Relaxed structures from a DFT study of In on Cu's site at the 1/2⟨110⟩ 60° dislocation in Cu (Fm-3m)

They can include metastable forms and reference structures, such as a clean host or a free molecule. Learned potentials proposed many of the starting structures, and made any amorphous part.

The defect in the dipole's cell (Cu629In), relaxed in PBEsol with the first 423 atoms held:
630
Lattice="38.3183 0 -0.6299 1.134 24.7042 0.6525 0 0 7.559" pbc="T T T"
Cu 37.302 9.267 -0.253
Cu 19.851 2.97 -0.183
Cu 34.447 11.239 -0.177
Cu 31.819 0.883 -0.057
Cu 24.316 2.868 -0.147
Cu 28.772 2.868 -0.083
Cu 25.798 4.902 -0.086
Cu 21.376 4.965 -0.121
Cu 16.905 5.121 -0.135
Cu 22.924 6.986 -0.073
Cu 27.272 6.958 -0.053
Cu 31.613 7.018 -0.056
Cu 18.603 7.118 -0.092
Cu 35.933 7.139 -0.117
Cu 33.022 9.123 -0.106
Cu 36.321 1.027 0.007
Cu 33.232 2.956 -0.027
Cu 37.722 3.107 0.033
Cu 30.205 4.933 -0.049
Cu 34.618 5.036 -0.019
Cu 1.882 7.311 0.271
Cu 34.638 21.572 0.59
Cu 36.044 23.65 0.636
Cu 2.519 1.179 0.718
Cu 0.779 5.183 0.729
Cu 37.773 19.651 0.664
Cu 39.147 21.733 0.676
Cu 3.948 3.23 0.837
Cu 36.519 17.538 0.844
Cu 7.054 1.239 0.867
Cu 38.01 13.446 0.908
Cu 16.083 1.089 0.986
Cu 11.574 1.232 0.953
Cu 8.514 3.272 1.002
Cu 5.376 5.264 1.049
Cu 36.582 11.314 0.997
Cu 35.155 15.408 1.004
Cu 22.087 2.905 1.091
Cu 26.544 2.857 1.143
Cu 17.604 3.058 1.067
Cu 13.071 3.241 1.051
Cu 19.151 5.034 1.129
Cu 14.624 5.216 1.125
Cu 9.965 5.306 1.124
Cu 38.073 7.225 1.056
Cu 35.164 9.186 1.094
Cu 33.741 13.292 1.095
Cu 29.57 0.842 1.157
Cu 34.068 0.947 1.237
Cu 31.001 2.902 1.207
Cu 23.59 4.921 1.154
Cu 28.002 4.907 1.194
Cu 32.408 4.977 1.225
Cu 20.756 7.04 1.176
Cu 25.098 6.959 1.198
Cu 29.444 6.98 1.209
Cu 33.777 7.071 1.185
Cu 16.478 7.215 1.163
Cu 8.213 7.37 1.197
Cu 12.332 7.409 1.169
Cu 30.876 9.075 1.191
Cu 13.807 9.441 1.219
Cu 9.595 9.493 1.25
Cu 32.311 11.181 1.15
Cu 35.471 3.026 1.258
Cu 36.843 5.107 1.274
Cu 5.38 9.435 1.33
Cu 6.79 11.538 1.327
Cu 15.279 11.455 1.26
Cu 11.032 11.574 1.276
Cu 8.23 13.638 1.325
Cu 12.496 13.624 1.302
Cu 9.696 15.72 1.333
Cu 13.987 15.659 1.337
Cu 6.839 17.767 1.347
Cu 3.883 19.775 1.335
Cu 2.234 23.81 1.326
Cu 4.005 7.338 1.35
Cu 2.533 11.462 1.442
Cu 3.964 13.57 1.393
Cu 1.111 15.571 1.445
Cu 5.401 15.675 1.358
Cu 2.503 17.683 1.365
Cu 11.186 17.778 1.36
Cu 8.288 19.837 1.367
Cu 12.703 19.811 1.406
Cu 5.296 21.849 1.355
Cu 9.753 21.882 1.421
Cu 6.732 23.905 1.412
Cu 1.119 9.351 1.524
Cu 14.21 21.822 1.469
Cu 15.713 23.815 1.548
Cu 11.227 23.913 1.505
Cu 0.26 1.11 1.93
Cu 35.528 19.575 1.856
Cu 36.899 21.653 1.904
Cu 33.785 23.576 1.852
Cu 38.3 23.733 1.927
Cu 1.669 3.186 1.986
Cu 38.663 17.619 2.031
Cu 4.785 1.219 2.052
Cu 9.318 1.248 2.18
Cu 13.827 1.177 2.232
Cu 6.231 3.251 2.2
Cu 3.078 5.236 2.17
Cu 38.716 11.397 2.162
Cu 37.29 15.494 2.156
Cu 34.39 17.446 2.242
Cu 19.851 2.97 2.336
Cu 15.343 3.156 2.32
Cu 10.794 3.279 2.294
Cu 37.302 9.267 2.267
Cu 34.447 11.239 2.343
Cu 35.876 13.363 2.262
Cu 24.316 2.868 2.373
Cu 28.772 2.868 2.437
Cu 25.798 4.902 2.434
Cu 21.376 4.965 2.399
Cu 16.905 5.121 2.384
Cu 7.662 5.286 2.365
Cu 12.299 5.29 2.387
Cu 22.924 6.986 2.447
Cu 18.603 7.118 2.427
Cu 35.933 7.139 2.403
Cu 14.389 7.326 2.424
Cu 10.282 7.41 2.438
Cu 33.022 9.123 2.414
Cu 31.819 0.883 2.463
Cu 36.321 1.027 2.526
Cu 33.232 2.956 2.492
Cu 30.205 4.933 2.47
Cu 34.618 5.036 2.501
Cu 27.272 6.958 2.466
Cu 31.613 7.018 2.463
Cu 6.117 7.343 2.503
Cu 15.915 9.339 2.473
Cu 7.49 9.461 2.54
Cu 11.7 9.499 2.49
Cu 13.156 11.537 2.525
Cu 37.722 3.107 2.552
Cu 4.665 11.505 2.634
Cu 8.911 11.566 2.556
Cu 6.098 13.609 2.611
Cu 10.362 13.648 2.569
Cu 7.548 15.706 2.6
Cu 11.843 15.705 2.593
Cu 4.669 17.732 2.61
Cu 13.359 17.744 2.632
Cu 9.011 17.784 2.611
Cu 1.675 19.72 2.579
Cu 6.086 19.815 2.609
Cu 10.493 19.836 2.647
Cu 3.066 21.799 2.589
Cu 7.524 21.876 2.647
Cu 4.482 23.87 2.623
Cu 3.256 9.406 2.669
Cu 1.828 13.517 2.715
Cu 3.254 15.63 2.651
Cu 11.98 21.866 2.709
Cu 8.982 23.918 2.724
Cu 1.882 7.311 2.79
Cu 13.468 23.881 2.791
Cu 34.638 21.572 3.11
Cu 2.519 1.179 3.238
Cu 0.779 5.183 3.249
Cu 37.773 19.651 3.183
Cu 39.147 21.733 3.195
Cu 36.044 23.65 3.156
Cu 7.054 1.239 3.387
Cu 3.948 3.23 3.357
Cu 38.01 13.446 3.427
Cu 36.519 17.538 3.364
Cu 16.083 1.089 3.505
Cu 11.574 1.232 3.472
Cu 8.514 3.272 3.521
Cu 36.582 11.314 3.517
Cu 35.155 15.408 3.524
Cu 22.087 2.905 3.61
Cu 17.604 3.058 3.587
Cu 13.071 3.241 3.571
Cu 19.151 5.034 3.649
Cu 14.624 5.216 3.644
Cu 5.376 5.264 3.569
Cu 9.965 5.306 3.644
Cu 38.073 7.225 3.576
Cu 35.164 9.186 3.614
Cu 33.741 13.292 3.615
Cu 29.57 0.842 3.676
Cu 26.544 2.857 3.662
Cu 31.001 2.902 3.727
Cu 23.59 4.921 3.674
Cu 28.002 4.907 3.713
Cu 32.408 4.977 3.744
Cu 20.756 7.04 3.696
Cu 25.098 6.959 3.718
Cu 29.444 6.98 3.729
Cu 33.777 7.071 3.705
Cu 16.478 7.215 3.683
Cu 8.213 7.37 3.717
Cu 12.332 7.409 3.689
Cu 30.876 9.075 3.711
Cu 13.807 9.441 3.739
Cu 32.311 11.181 3.669
Cu 34.068 0.947 3.757
Cu 35.471 3.026 3.777
Cu 36.843 5.107 3.793
Cu 5.38 9.435 3.849
Cu 9.595 9.493 3.769
Cu 6.79 11.538 3.847
Cu 15.279 11.455 3.779
Cu 11.032 11.574 3.796
Cu 8.23 13.638 3.844
Cu 12.496 13.624 3.822
Cu 2.234 23.81 3.846
Cu 4.005 7.338 3.87
Cu 3.964 13.57 3.913
Cu 5.401 15.675 3.878
Cu 9.696 15.72 3.853
Cu 13.987 15.659 3.857
Cu 2.503 17.683 3.885
Cu 6.839 17.767 3.866
Cu 11.186 17.778 3.88
Cu 3.883 19.775 3.854
Cu 8.288 19.837 3.887
Cu 12.703 19.811 3.925
Cu 5.296 21.849 3.875
Cu 9.753 21.882 3.941
Cu 6.732 23.905 3.932
Cu 1.119 9.351 4.043
Cu 2.533 11.462 3.961
Cu 1.111 15.571 3.965
Cu 14.21 21.822 3.989
Cu 11.227 23.913 4.024
Cu 15.713 23.815 4.068
Cu 0.26 1.11 4.449
Cu 35.528 19.575 4.376
Cu 36.899 21.653 4.424
Cu 33.785 23.576 4.372
Cu 38.3 23.733 4.447
Cu 1.669 3.186 4.505
Cu 38.663 17.619 4.55
Cu 4.785 1.219 4.571
Cu 9.318 1.248 4.7
Cu 6.231 3.251 4.719
Cu 3.078 5.236 4.69
Cu 38.716 11.397 4.681
Cu 37.29 15.494 4.676
Cu 13.827 1.177 4.751
Cu 15.343 3.156 4.84
Cu 10.794 3.279 4.814
Cu 37.302 9.267 4.786
Cu 35.876 13.363 4.781
Cu 34.39 17.446 4.762
Cu 24.316 2.868 4.892
Cu 19.851 2.97 4.856
Cu 21.376 4.965 4.919
Cu 16.905 5.121 4.904
Cu 7.662 5.286 4.885
Cu 12.299 5.29 4.907
Cu 18.603 7.118 4.947
Cu 35.933 7.139 4.922
Cu 14.389 7.326 4.943
Cu 33.022 9.123 4.934
Cu 34.447 11.239 4.862
Cu 31.819 0.883 4.982
Cu 36.321 1.027 5.046
Cu 28.772 2.868 4.956
Cu 33.232 2.956 5.012
Cu 25.798 4.902 4.953
Cu 30.205 4.933 4.99
Cu 34.618 5.036 5.02
Cu 22.924 6.986 4.966
Cu 27.272 6.958 4.986
Cu 31.613 7.018 4.983
Cu 6.117 7.343 5.022
Cu 10.282 7.41 4.958
Cu 15.915 9.339 4.992
Cu 11.7 9.499 5.01
Cu 13.156 11.537 5.045
Cu 37.722 3.107 5.072
Cu 7.49 9.461 5.06
Cu 8.911 11.566 5.076
Cu 6.098 13.609 5.131
Cu 10.362 13.648 5.089
Cu 7.548 15.706 5.12
Cu 11.843 15.705 5.113
Cu 4.669 17.732 5.129
Cu 9.011 17.784 5.13
Cu 1.675 19.72 5.099
Cu 6.086 19.815 5.129
Cu 3.066 21.799 5.109
Cu 4.482 23.87 5.142
Cu 3.256 9.406 5.188
Cu 4.665 11.505 5.153
Cu 1.828 13.517 5.234
Cu 3.254 15.63 5.17
Cu 13.359 17.744 5.151
Cu 10.493 19.836 5.167
Cu 7.524 21.876 5.167
Cu 11.98 21.866 5.229
Cu 8.982 23.918 5.244
Cu 1.882 7.311 5.31
Cu 13.468 23.881 5.311
Cu 34.638 21.571 5.63
Cu 37.773 19.651 5.703
Cu 39.147 21.733 5.715
Cu 36.044 23.65 5.675
Cu 2.519 1.179 5.758
Cu 0.779 5.183 5.768
Cu 7.054 1.239 5.907
Cu 3.948 3.23 5.877
Cu 38.01 13.446 5.947
Cu 36.519 17.538 5.883
Cu 16.083 1.089 6.025
Cu 11.574 1.232 5.992
Cu 8.514 3.272 6.041
Cu 36.582 11.314 6.036
Cu 35.155 15.408 6.043
Cu 22.087 2.905 6.13
Cu 17.604 3.058 6.107
Cu 13.071 3.241 6.09
Cu 5.376 5.264 6.088
Cu 38.073 7.225 6.096
Cu 35.164 9.186 6.133
Cu 33.741 13.292 6.134
Cu 29.57 0.842 6.196
Cu 26.544 2.857 6.182
Cu 31.001 2.902 6.247
Cu 23.59 4.921 6.194
Cu 28.002 4.907 6.233
Cu 19.151 5.034 6.168
Cu 14.624 5.216 6.164
Cu 9.965 5.306 6.164
Cu 20.756 7.04 6.215
Cu 25.098 6.959 6.237
Cu 29.444 6.98 6.249
Cu 33.777 7.071 6.224
Cu 16.478 7.215 6.202
Cu 8.213 7.37 6.236
Cu 12.332 7.409 6.209
Cu 30.876 9.075 6.231
Cu 32.311 11.181 6.189
Cu 34.068 0.947 6.277
Cu 35.471 3.026 6.297
Cu 32.408 4.977 6.264
Cu 36.843 5.107 6.313
Cu 13.807 9.441 6.258
Cu 9.595 9.493 6.289
Cu 15.279 11.455 6.299
Cu 11.032 11.574 6.316
Cu 12.496 13.624 6.342
Cu 4.005 7.338 6.389
Cu 5.38 9.435 6.369
Cu 6.79 11.538 6.367
Cu 3.964 13.57 6.433
Cu 8.23 13.638 6.364
Cu 5.401 15.675 6.397
Cu 9.696 15.72 6.373
Cu 13.987 15.659 6.377
Cu 2.503 17.683 6.404
Cu 6.839 17.767 6.386
Cu 11.186 17.778 6.4
Cu 3.883 19.775 6.374
Cu 8.288 19.837 6.406
Cu 12.703 19.811 6.445
Cu 5.296 21.849 6.395
Cu 2.234 23.81 6.365
Cu 2.533 11.462 6.481
Cu 1.111 15.571 6.484
Cu 14.21 21.822 6.509
Cu 9.753 21.882 6.461
Cu 6.732 23.905 6.452
Cu 11.227 23.913 6.544
Cu 1.119 9.351 6.563
Cu 15.713 23.815 6.588
Cu 35.528 19.575 6.895
Cu 36.899 21.653 6.944
Cu 33.785 23.576 6.892
Cu 0.26 1.11 6.969
Cu 1.669 3.186 7.025
Cu 38.3 23.733 6.966
Cu 4.785 1.219 7.091
Cu 38.663 17.619 7.07
Cu 9.318 1.248 7.22
Cu 6.231 3.251 7.239
Cu 3.078 5.236 7.209
Cu 38.716 11.397 7.201
Cu 37.29 15.494 7.196
Cu 13.827 1.177 7.271
Cu 10.794 3.279 7.334
Cu 35.876 13.363 7.301
Cu 34.39 17.446 7.281
Cu 15.343 3.156 7.359
Cu 7.662 5.286 7.405
Cu 12.299 5.29 7.426
Cu 6.117 7.343 7.542
Cu 14.389 7.326 7.463
Cu 10.282 7.41 7.478
Cu 15.915 9.339 7.512
Cu 11.7 9.499 7.53
Cu 7.49 9.461 7.58
Cu 13.156 11.537 7.565
Cu 8.911 11.566 7.595
Cu 10.362 13.648 7.61
Cu 7.548 15.706 7.64
Cu 11.843 15.705 7.633
Cu 4.669 17.732 7.649
Cu 1.675 19.72 7.619
Cu 6.086 19.815 7.648
Cu 3.066 21.799 7.628
Cu 3.256 9.406 7.708
Cu 4.665 11.505 7.673
Cu 6.098 13.609 7.651
Cu 3.254 15.63 7.69
Cu 13.359 17.744 7.671
Cu 9.011 17.784 7.651
Cu 10.493 19.836 7.686
Cu 7.524 21.876 7.688
Cu 11.98 21.866 7.75
Cu 4.482 23.87 7.662
Cu 1.828 13.517 7.754
Cu 8.982 23.918 7.763
Cu 13.468 23.881 7.83
Cu 18.335 0.994 -0.263
Cu 27.325 0.828 -0.156
Cu 22.831 0.857 -0.228
Cu 30.178 11.137 -0.065
Cu 31.61 13.241 -0.093
Cu 24.434 9.023 -0.037
Cu 28.73 9.037 -0.048
Cu 20.151 9.132 -0.045
Cu 21.644 11.149 -0.004
Cu 25.914 11.079 -0.018
Cu 23.115 13.168 0.029
Cu 27.363 13.17 -0.01
Cu 28.786 15.282 0.002
Cu 30.174 17.398 0.031
Cu 24.585 15.179 0.081
Cu 26.058 17.315 0.157
Cu 21.755 17.378 0.179
Cu 28.655 19.457 0.195
Cu 24.053 19.571 0.23
Cu 25.549 21.499 0.272
Cu 22.47 23.568 0.326
Cu 33.242 19.516 0.431
Cu 30.084 21.493 0.376
Cu 27.003 23.508 0.389
Cu 31.526 23.529 0.524
Cu 20.583 0.917 1.009
Cu 25.078 0.829 1.061
Cu 26.584 9.015 1.221
Cu 22.288 9.064 1.22
Cu 18.027 9.228 1.212
Cu 28.046 11.101 1.224
Cu 29.485 13.205 1.216
Cu 30.899 15.307 1.207
Cu 32.278 17.402 1.165
Cu 23.779 11.097 1.253
Cu 19.519 11.243 1.256
Cu 25.248 13.139 1.28
Cu 20.993 13.259 1.294
Cu 16.748 13.464 1.3
Cu 26.694 15.229 1.306
Cu 22.459 15.281 1.332
Cu 18.226 15.475 1.344
Cu 23.907 17.362 1.43
Cu 28.099 17.372 1.36
Cu 19.722 17.491 1.409
Cu 15.508 17.685 1.382
Cu 26.372 19.45 1.438
Cu 21.708 19.52 1.438
Cu 17.153 19.688 1.428
Cu 30.944 19.483 1.524
Cu 23.228 21.535 1.518
Cu 18.701 21.659 1.491
Cu 27.81 21.48 1.568
Cu 24.735 23.519 1.613
Cu 20.216 23.634 1.573
Cu 32.366 21.518 1.747
Cu 29.26 23.509 1.706
Cu 22.832 0.858 2.291
Cu 18.336 0.993 2.257
Cu 27.323 0.825 2.364
Cu 31.609 13.242 2.427
Cu 33.022 15.343 2.381
Cu 24.435 9.023 2.483
Cu 28.731 9.037 2.472
Cu 20.152 9.136 2.475
Cu 25.916 11.077 2.503
Cu 30.177 11.137 2.455
Cu 21.647 11.16 2.514
Cu 17.399 11.348 2.517
Cu 23.12 13.191 2.545
Cu 27.371 13.162 2.513
Cu 28.797 15.275 2.523
Cu 18.871 13.358 2.557
Cu 14.624 13.559 2.56
Cu 24.578 15.239 2.575
Cu 20.344 15.369 2.598
Cu 16.11 15.579 2.601
Cu 26.002 17.335 2.628
Cu 30.184 17.397 2.551
Cu 21.818 17.395 2.653
Cu 17.629 17.598 2.652
Cu 24.036 19.491 2.692
Cu 28.668 19.464 2.713
Cu 19.408 19.601 2.694
Cu 14.921 19.763 2.68
Cu 16.45 21.75 2.743
Cu 25.524 21.478 2.794
Cu 20.958 21.574 2.76
Cu 22.465 23.577 2.844
Cu 17.963 23.724 2.822
Cu 30.089 21.497 2.895
Cu 26.994 23.5 2.909
Cu 33.241 19.516 2.951
Cu 31.527 23.53 3.044
Cu 20.583 0.916 3.53
Cu 25.078 0.829 3.581
Cu 26.584 9.015 3.741
Cu 22.288 9.065 3.738
Cu 18.027 9.228 3.731
Cu 28.047 11.099 3.746
Cu 29.485 13.204 3.74
Cu 30.9 15.308 3.731
Cu 32.279 17.403 3.688
Cu 23.779 11.1 3.769
Cu 19.519 11.242 3.775
Cu 25.247 13.146 3.786
Cu 20.992 13.258 3.812
Cu 16.748 13.464 3.818
Cu 26.693 15.235 3.806
Cu 22.458 15.28 3.846
Cu 18.225 15.474 3.859
Cu 23.911 17.352 3.858
Cu 28.097 17.373 3.851
Cu 19.723 17.489 3.901
Cu 15.508 17.685 3.904
Cu 26.378 19.45 3.946
Cu 21.712 19.52 3.952
Cu 30.943 19.482 4.046
Cu 17.152 19.687 3.95
Cu 23.222 21.546 4.016
Cu 18.7 21.658 4.014
Cu 27.814 21.48 4.084
Cu 24.734 23.522 4.132
Cu 20.216 23.633 4.096
Cu 29.262 23.509 4.225
Cu 32.366 21.518 4.267
Cu 22.831 0.858 4.81
Cu 18.335 0.993 4.777
Cu 27.326 0.828 4.884
Cu 31.61 13.242 4.948
Cu 33.022 15.343 4.902
Cu 24.434 9.024 5.001
Cu 28.731 9.037 4.992
Cu 20.151 9.133 4.994
Cu 25.914 11.081 5.021
Cu 30.178 11.137 4.975
Cu 21.644 11.151 5.033
Cu 17.396 11.344 5.036
Cu 27.364 13.171 5.031
Cu 28.786 15.282 5.043
Cu 23.115 13.173 5.062
Cu 18.863 13.349 5.076
Cu 14.624 13.559 5.079
Cu 24.582 15.191 5.069
Cu 20.327 15.35 5.115
Cu 16.111 15.578 5.12
Cu 26.057 17.315 5.097
Cu 21.755 17.369 5.127
Cu 30.174 17.398 5.071
Cu 17.639 17.596 5.171
Cu 28.656 19.458 5.233
Cu 19.415 19.59 5.212
Cu 24.063 19.585 5.153
Cu 14.92 19.763 5.2
Cu 25.554 21.503 5.314
Cu 20.965 21.567 5.281
Cu 16.449 21.751 5.263
Cu 17.963 23.725 5.343
Cu 30.086 21.494 5.414
Cu 27.005 23.509 5.429
Cu 22.468 23.57 5.367
Cu 33.241 19.515 5.471
Cu 31.526 23.529 5.563
Cu 20.583 0.915 6.049
Cu 25.078 0.831 6.1
Cu 30.897 15.308 6.248
Cu 32.275 17.402 6.206
Cu 26.583 9.017 6.26
Cu 22.288 9.062 6.259
Cu 18.026 9.225 6.251
Cu 23.778 11.094 6.29
Cu 28.046 11.102 6.264
Cu 19.515 11.234 6.295
Cu 25.242 13.142 6.311
Cu 20.981 13.236 6.333
Cu 29.484 13.206 6.257
Cu 16.746 13.463 6.338
Cu 26.68 15.241 6.336
Cu 22.428 15.223 6.368
Cu 18.223 15.472 6.382
In 23.907 17.402 6.423
Cu 28.086 17.374 6.385
Cu 19.732 17.482 6.434
Cu 15.51 17.685 6.423
Cu 26.362 19.437 6.472
Cu 21.706 19.507 6.473
Cu 17.154 19.687 6.468
Cu 23.236 21.531 6.546
Cu 18.702 21.656 6.532
Cu 30.94 19.482 6.565
Cu 27.812 21.477 6.605
Cu 20.216 23.631 6.614
Cu 24.736 23.524 6.652
Cu 29.262 23.508 6.745
Cu 32.364 21.517 6.787
Cu 33.022 15.342 7.42
Cu 17.396 11.345 7.556
Cu 18.864 13.351 7.597
Cu 14.624 13.559 7.6
Cu 20.329 15.353 7.641
Cu 16.111 15.579 7.641
Cu 17.638 17.596 7.69
Cu 19.415 19.591 7.732
Cu 14.92 19.763 7.719
Cu 20.966 21.567 7.798
Cu 16.45 21.751 7.782
Cu 17.963 23.725 7.861
